Relaxed structures from a DFT study of these cases:
- NH3 adsorbed on a full inhibitor layer of butanethiol (bound by BuSH → C4H9* + S* + ½ H2; 2.7 per nm²) on bare W(110)
- the reaction C4H9* + NH3 → C4H10 + NH2* at a full inhibitor layer of butanethiol (bound by BuSH → C4H9* + S* + ½ H2; 2.7 per nm²) on bare W(110)

They can include metastable forms and reference structures, such as a clean host or a free molecule. Learned potentials proposed many of the starting structures, and made any amorphous part.

A slab (C16H39NS4W84), relaxed in r2SCAN+rVV10 with the first 42 atoms held:
144
Lattice="12.9382 0 0 -5.9863 11.47 0 0 0 27.5" pbc="T T F"
W 3.862 0.273 6
W 11.586 0.819 6
W 6.373 1.365 6
W 1.159 1.912 6
W 8.883 2.458 6
W 3.669 3.004 6
W -1.545 3.55 6
W 6.179 4.096 6
W 0.965 4.643 6
W 8.69 5.189 6
W 3.476 5.735 6
W -1.738 6.281 6
W 5.986 6.827 6
W 0.772 7.374 6
W 8.497 7.92 6
W 3.283 8.466 6
W -1.931 9.012 6
W 5.793 9.558 6
W 0.579 10.104 6
W -4.635 10.651 6
W 3.09 11.197 6
W 0 0 8.235
W 7.724 0.546 8.235
W 2.51 1.092 8.235
W 10.235 1.639 8.235
W 5.021 2.185 8.235
W -0.193 2.731 8.235
W 7.531 3.277 8.235
W 2.317 3.823 8.235
W 10.042 4.37 8.235
W 4.828 4.916 8.235
W -0.386 5.462 8.235
W 7.338 6.008 8.235
W 2.124 6.554 8.235
W -3.09 7.101 8.235
W 4.635 7.647 8.235
W -0.579 8.193 8.235
W 7.145 8.739 8.235
W 1.931 9.285 8.235
W -3.283 9.832 8.235
W 4.441 10.378 8.235
W -0.772 10.924 8.235
W -1.545 3.55 10.436
W 0.991 4.641 10.447
W 3.864 0.269 10.465
W 11.581 0.83 10.47
W 6.365 1.355 10.459
W 1.162 1.912 10.477
W 8.896 2.457 10.485
W 3.673 2.986 10.488
W 6.191 4.109 10.489
W 8.709 5.19 10.482
W 3.483 5.755 10.491
W -1.728 6.289 10.491
W 5.98 6.834 10.475
W 0.768 7.374 10.484
W 8.479 7.92 10.469
W 3.271 8.471 10.46
W -1.936 9.011 10.488
W 5.783 9.559 10.47
W 0.564 10.092 10.469
W -4.634 10.667 10.488
W 3.087 11.201 10.468
W 7.783 0.504 12.648
W -0.174 2.727 12.611
W 7.516 3.184 12.61
W 2.353 3.881 12.642
W 4.799 4.881 12.636
W -0.354 5.471 12.599
W -3.115 7.177 12.642
W 7.133 8.758 12.632
W 1.935 9.238 12.591
W 4.451 10.409 12.632
W -0.809 10.935 12.6
W 2.567 1.102 12.702
W 10.285 1.646 12.701
W 5.058 2.2 12.713
W 10.042 4.376 12.701
W 7.383 6.039 12.73
W 2.101 6.551 12.715
W 4.634 7.712 12.719
W -3.338 9.813 12.711
W -5.964 11.451 12.662
W -0.624 8.247 12.786
C 9.489 0.356 14.383
C 4.356 0.91 14.403
S 1.414 2.502 14.417
S 8.309 4.47 14.418
S -1.856 6.013 14.364
S 5.672 6.286 14.419
C -5.165 9.977 14.429
C 2.754 7.868 14.455
H 8.389 0.219 14.646
H 10.587 2.31 14.589
H 5.489 2.833 14.636
H 1.841 5.818 14.604
H 3.3 0.725 14.711
H 2.274 8.873 14.676
H -2.942 9.926 14.738
H 3.971 10.841 14.695
H 7.195 10.917 14.689
H -1.105 11.412 14.669
H 3.791 8.036 14.816
H 7.078 9.178 14.795
N -0.509 8.655 15.073
C 10.053 1.491 15.219
C 4.911 2.043 15.252
C 2.099 6.746 15.251
H -1.246 9.3 15.327
C -3.92 9.941 15.319
H 0.368 9.082 15.355
H 9.229 2.073 15.645
H 1.119 7.045 15.615
H -0.664 7.799 15.604
H 4.079 2.619 15.666
H -4.046 7.83 15.683
H 11.912 0.603 15.791
H 6.744 1.125 15.852
H -3.847 10.88 15.879
H 3.784 5.648 16.02
C 11.082 1.125 16.277
C 5.888 1.609 16.337
H -0.9 3.065 16.296
C -3.907 8.745 16.27
C 2.897 6.15 16.409
H 6.842 3.534 16.597
H 1.701 4.352 16.579
H -2.923 8.666 16.745
H 6.959 8.883 16.921
H 10.626 0.419 16.981
H 5.396 0.846 16.953
C 11.594 2.361 17.004
H 3.251 6.969 17.045
C 6.347 2.772 17.203
C 2.049 5.172 17.212
C 7.963 8.852 17.351
H 10.78 2.875 17.521
H 1.168 5.663 17.635
H -0.581 2.103 17.741
H 5.497 3.242 17.704
H 7.049 2.442 17.971
H 2.619 4.741 18.037
H 8.003 7.99 18.018
H -4.841 9.755 17.954

A slab (C16H39NS4W84), relaxed in r2SCAN+rVV10 with the first 42 atoms held:
144
Lattice="12.9382 0 0 -5.9863 11.47 0 0 0 27.5" pbc="T T F"
W 3.862 0.273 6
W 11.586 0.819 6
W 6.373 1.365 6
W 1.159 1.912 6
W 8.883 2.458 6
W 3.669 3.004 6
W -1.545 3.55 6
W 6.179 4.096 6
W 0.965 4.643 6
W 8.69 5.189 6
W 3.476 5.735 6
W -1.738 6.281 6
W 5.986 6.827 6
W 0.772 7.374 6
W 8.497 7.92 6
W 3.283 8.466 6
W -1.931 9.012 6
W 5.793 9.558 6
W 0.579 10.104 6
W -4.635 10.651 6
W 3.09 11.197 6
W 0 0 8.235
W 7.724 0.546 8.235
W 2.51 1.092 8.235
W 10.235 1.639 8.235
W 5.021 2.185 8.235
W -0.193 2.731 8.235
W 7.531 3.277 8.235
W 2.317 3.823 8.235
W 10.042 4.37 8.235
W 4.828 4.916 8.235
W -0.386 5.462 8.235
W 7.338 6.008 8.235
W 2.124 6.554 8.235
W -3.09 7.101 8.235
W 4.635 7.647 8.235
W -0.579 8.193 8.235
W 7.145 8.739 8.235
W 1.931 9.285 8.235
W -3.283 9.832 8.235
W 4.441 10.378 8.235
W -0.772 10.924 8.235
W -1.539 3.544 10.44
W 0.996 4.638 10.449
W 3.256 8.474 10.443
W 3.86 0.269 10.47
W 11.582 0.826 10.471
W 6.362 1.357 10.46
W 1.165 1.91 10.48
W 8.898 2.456 10.485
W 3.68 2.992 10.496
W 6.189 4.111 10.49
W 8.717 5.177 10.463
W 3.489 5.754 10.492
W -1.727 6.285 10.486
W 5.985 6.843 10.461
W 0.766 7.371 10.481
W 8.471 7.92 10.479
W -1.944 9.01 10.489
W 5.787 9.553 10.477
W 0.556 10.091 10.47
W -4.635 10.658 10.496
W 3.082 11.203 10.463
W 7.775 0.509 12.647
W -0.164 2.711 12.617
W 7.522 3.189 12.621
W 2.378 3.89 12.64
W 4.831 4.925 12.629
W -0.342 5.461 12.596
W -3.102 7.162 12.632
W 1.916 9.241 12.582
W 4.426 10.413 12.621
W -0.824 10.933 12.599
W 2.561 1.1 12.709
W 10.285 1.639 12.704
W 5.06 2.214 12.712
W 10.057 4.373 12.707
W 7.431 5.973 12.7
W 2.11 6.553 12.727
W 4.569 7.738 12.681
W 7.099 8.692 12.677
W -3.373 9.787 12.748
W 6.966 11.424 12.656
W -0.628 8.236 12.782
C 9.475 0.351 14.382
C 4.355 0.906 14.39
S 1.438 2.538 14.421
S 8.31 4.458 14.446
S -1.837 6.025 14.365
S 6.035 6.896 14.398
C 2.774 7.825 14.48
C -5.142 10.026 14.465
H 8.375 0.217 14.642
H 10.604 2.28 14.613
H 1.731 5.836 14.61
H 3.293 0.734 14.696
H 5.481 2.827 14.654
H 2.253 8.799 14.714
H 3.952 10.83 14.684
H -5.669 11.011 14.671
H -1.127 11.397 14.66
H 3.808 8.033 14.811
H -2.906 9.956 14.754
H 7.088 9.295 14.896
N -0.466 8.625 15.046
C 10.048 1.47 15.232
H 0.122 9.432 15.237
C 4.908 2.028 15.258
C 2.204 6.652 15.275
C -3.885 9.989 15.338
H -1.393 8.802 15.417
H -0.099 7.816 15.538
H 4.009 5.524 15.557
H 9.23 2.059 15.657
H 4.074 2.592 15.686
H -4.021 7.883 15.741
H 11.88 0.531 15.81
H 6.749 1.114 15.832
H 1.347 6.957 15.884
H -3.793 10.934 15.886
C 3.186 5.901 16.171
C 11.058 1.068 16.295
C 5.891 1.579 16.331
C -3.88 8.808 16.31
H -0.868 2.976 16.354
H 6.818 3.512 16.623
H 2.669 5.02 16.565
H -2.898 8.736 16.794
H 5.409 0.799 16.934
H 4.274 7.619 16.937
H 10.578 0.362 16.984
C 11.59 2.28 17.045
H 6.988 8.955 16.967
C 6.345 2.728 17.218
C 3.723 6.754 17.311
C 7.994 8.939 17.393
H 10.781 2.813 17.55
H 5.495 3.17 17.746
H -0.61 1.991 17.796
H 4.409 6.178 17.935
H 2.913 7.119 17.95
H 7.066 2.392 17.965
H -4.809 9.856 17.973
H 8.041 8.093 18.08

A slab (C16H36S4W84), relaxed in r2SCAN+rVV10 with the first 42 atoms held:
140
Lattice="12.9382 0 0 -5.9863 11.47 0 0 0 27.5" pbc="T T F"
W 3.862 0.273 6
W 11.586 0.819 6
W 6.373 1.365 6
W 1.159 1.912 6
W 8.883 2.458 6
W 3.669 3.004 6
W -1.545 3.55 6
W 6.179 4.096 6
W 0.965 4.643 6
W 8.69 5.189 6
W 3.476 5.735 6
W -1.738 6.281 6
W 5.986 6.827 6
W 0.772 7.374 6
W 8.497 7.92 6
W 3.283 8.466 6
W -1.931 9.012 6
W 5.793 9.558 6
W 0.579 10.104 6
W -4.635 10.651 6
W 3.09 11.197 6
W 0 0 8.235
W 7.724 0.546 8.235
W 2.51 1.092 8.235
W 10.235 1.639 8.235
W 5.021 2.185 8.235
W -0.193 2.731 8.235
W 7.531 3.277 8.235
W 2.317 3.823 8.235
W 10.042 4.37 8.235
W 4.828 4.916 8.235
W -0.386 5.462 8.235
W 7.338 6.008 8.235
W 2.124 6.554 8.235
W -3.09 7.101 8.235
W 4.635 7.647 8.235
W -0.579 8.193 8.235
W 7.145 8.739 8.235
W 1.931 9.285 8.235
W -3.283 9.832 8.235
W 4.441 10.378 8.235
W -0.772 10.924 8.235
W -1.536 3.537 10.412
W 0.575 10.114 10.445
W 3.87 0.266 10.471
W 11.588 0.821 10.472
W 6.368 1.364 10.469
W 1.163 1.907 10.477
W 8.883 2.451 10.478
W 3.67 2.985 10.495
W 6.185 4.108 10.493
W 0.977 4.637 10.464
W 8.703 5.194 10.464
W 3.473 5.752 10.497
W -1.742 6.283 10.493
W 5.969 6.833 10.464
W 0.77 7.369 10.482
W 8.484 7.916 10.481
W 3.268 8.472 10.46
W -1.944 9.004 10.49
W 5.784 9.556 10.473
W -4.628 10.659 10.494
W 3.09 11.202 10.472
W 7.788 0.515 12.647
W -0.197 2.741 12.622
W 7.549 3.238 12.636
W 10.056 4.314 12.595
W -0.432 5.452 12.642
W 7.133 8.751 12.631
W 1.915 9.245 12.605
W 4.458 10.406 12.634
W -0.778 10.926 12.621
W 2.579 1.084 12.696
W 10.278 1.625 12.697
W 5.082 2.202 12.725
W 2.343 3.872 12.651
W 4.781 4.878 12.651
W 7.33 6.058 12.691
W 2.094 6.56 12.712
W -3.118 7.095 12.715
W 4.627 7.7 12.729
W -0.591 8.266 12.653
W -3.337 9.789 12.733
W -5.946 11.449 12.667
C 9.482 0.352 14.388
C 4.377 0.886 14.402
S 1.394 2.458 14.406
S 8.527 4.693 14.384
S 5.648 6.251 14.435
S -1.391 6.84 14.42
C 2.722 7.924 14.433
C -5.071 9.956 14.413
H 10.592 2.293 14.597
H 5.507 2.822 14.614
H 1.634 5.945 14.572
H 2.244 8.933 14.645
H 8.384 0.215 14.651
H 3.31 0.725 14.693
H -2.818 9.76 14.703
H 3.96 10.839 14.705
H -5.631 10.896 14.703
H -1.118 11.378 14.691
H 3.754 8.056 14.822
H 7.173 9.147 14.769
C 10.05 1.487 15.226
C 4.936 2.022 15.24
C 1.982 6.855 15.217
C -3.807 9.875 15.274
H 1.019 7.254 15.546
H 9.228 2.073 15.65
H 4.112 2.603 15.665
H 8.855 7.795 15.728
H 11.895 0.573 15.8
H 6.752 1.058 15.81
H -3.669 10.824 15.804
H 3.604 5.672 15.984
C 11.07 1.105 16.287
C 5.938 1.601 16.305
H -0.893 3.036 16.323
C -3.842 8.716 16.27
H 6.988 3.491 16.426
C 2.726 6.193 16.37
H 1.469 4.433 16.463
H -2.841 8.575 16.688
H 10.603 0.4 16.984
H 5.444 0.888 16.974
C 11.594 2.329 17.025
H 3.093 6.981 17.039
H 7.073 9.066 16.996
C 6.481 2.785 17.089
C 1.826 5.226 17.126
C 8.088 8.957 17.387
H 10.785 2.846 17.546
H 0.95 5.736 17.535
H 5.674 3.324 17.592
H -0.585 2.057 17.76
H 7.195 2.463 17.85
H -4.609 9.864 17.949
H 2.359 4.755 17.953
H 8.08 8.12 18.086

A slab (C12H29NS4W84), relaxed in r2SCAN+rVV10 with the first 42 atoms held:
130
Lattice="12.9382 0 0 -5.9863 11.47 0 0 0 27.5" pbc="T T F"
W 3.862 0.273 6
W 11.586 0.819 6
W 6.373 1.365 6
W 1.159 1.912 6
W 8.883 2.458 6
W 3.669 3.004 6
W -1.545 3.55 6
W 6.179 4.096 6
W 0.965 4.643 6
W 8.69 5.189 6
W 3.476 5.735 6
W -1.738 6.281 6
W 5.986 6.827 6
W 0.772 7.374 6
W 8.497 7.92 6
W 3.283 8.466 6
W -1.931 9.012 6
W 5.793 9.558 6
W 0.579 10.104 6
W -4.635 10.651 6
W 3.09 11.197 6
W 0 0 8.235
W 7.724 0.546 8.235
W 2.51 1.092 8.235
W 10.235 1.639 8.235
W 5.021 2.185 8.235
W -0.193 2.731 8.235
W 7.531 3.277 8.235
W 2.317 3.823 8.235
W 10.042 4.37 8.235
W 4.828 4.916 8.235
W -0.386 5.462 8.235
W 7.338 6.008 8.235
W 2.124 6.554 8.235
W -3.09 7.101 8.235
W 4.635 7.647 8.235
W -0.579 8.193 8.235
W 7.145 8.739 8.235
W 1.931 9.285 8.235
W -3.283 9.832 8.235
W 4.441 10.378 8.235
W -0.772 10.924 8.235
W -1.547 3.551 10.444
W 0.978 4.623 10.435
W 3.283 8.487 10.436
W 3.865 0.264 10.47
W 11.578 0.824 10.477
W 6.364 1.357 10.457
W 1.16 1.908 10.476
W 8.893 2.462 10.49
W 3.671 2.981 10.487
W 6.19 4.108 10.492
W 8.706 5.191 10.494
W 3.48 5.742 10.476
W -1.735 6.285 10.485
W 5.982 6.832 10.469
W 0.77 7.378 10.491
W 8.479 7.926 10.463
W -1.94 9.011 10.477
W 5.783 9.563 10.47
W 0.575 10.084 10.484
W -4.638 10.664 10.489
W 3.085 11.196 10.477
W 7.759 0.517 12.641
W -0.188 2.71 12.627
W 7.526 3.202 12.626
W 4.775 4.883 12.644
W -0.316 5.438 12.625
W 2.127 6.506 12.575
W -3.104 7.17 12.641
W 7.143 8.743 12.618
W 4.391 10.348 12.64
W -0.819 10.943 12.604
W 2.557 1.097 12.7
W 10.276 1.633 12.703
W 5.062 2.212 12.72
W 2.329 3.871 12.667
W 10.066 4.394 12.708
W 7.372 6.041 12.735
W 4.62 7.699 12.663
W 1.885 9.231 12.702
W -3.327 9.799 12.721
W -5.964 11.447 12.661
W -0.581 8.197 12.761
C 9.452 0.326 14.361
C 4.354 0.897 14.395
S 1.394 2.475 14.427
S 8.349 4.511 14.432
S -1.683 6.33 14.38
S 5.568 6.331 14.423
N 0.755 8.725 14.448
C -5.103 9.959 14.414
H 8.342 0.209 14.614
H 10.577 2.26 14.607
H 5.508 2.812 14.635
H 3.294 0.73 14.703
H -2.841 9.838 14.69
H 3.899 10.8 14.689
H -5.666 10.898 14.697
H -1.135 11.384 14.668
H 7.152 9.15 14.78
H 0.994 7.933 15.036
H 0.501 9.508 15.04
C 10.02 1.444 15.219
C 4.923 2.019 15.247
C -3.832 9.897 15.267
H 9.201 2.032 15.644
H 4.104 2.603 15.673
H -4.042 7.797 15.656
H 11.851 0.503 15.798
H 6.736 1.047 15.819
H -3.721 10.835 15.821
C -3.815 8.706 16.224
C 11.027 1.037 16.283
C 5.904 1.558 16.318
H -0.903 2.95 16.361
H 6.932 3.447 16.57
H -2.802 8.578 16.616
H 5.397 0.809 16.938
H 10.545 0.327 16.964
C 11.555 2.245 17.043
H 7.108 8.968 17.003
C 6.415 2.702 17.179
C 8.133 8.877 17.369
H 10.743 2.77 17.552
H 5.59 3.204 17.691
H -0.647 1.951 17.793
H 7.112 2.342 17.938
H 8.164 8.015 18.036
H -4.579 9.77 17.958
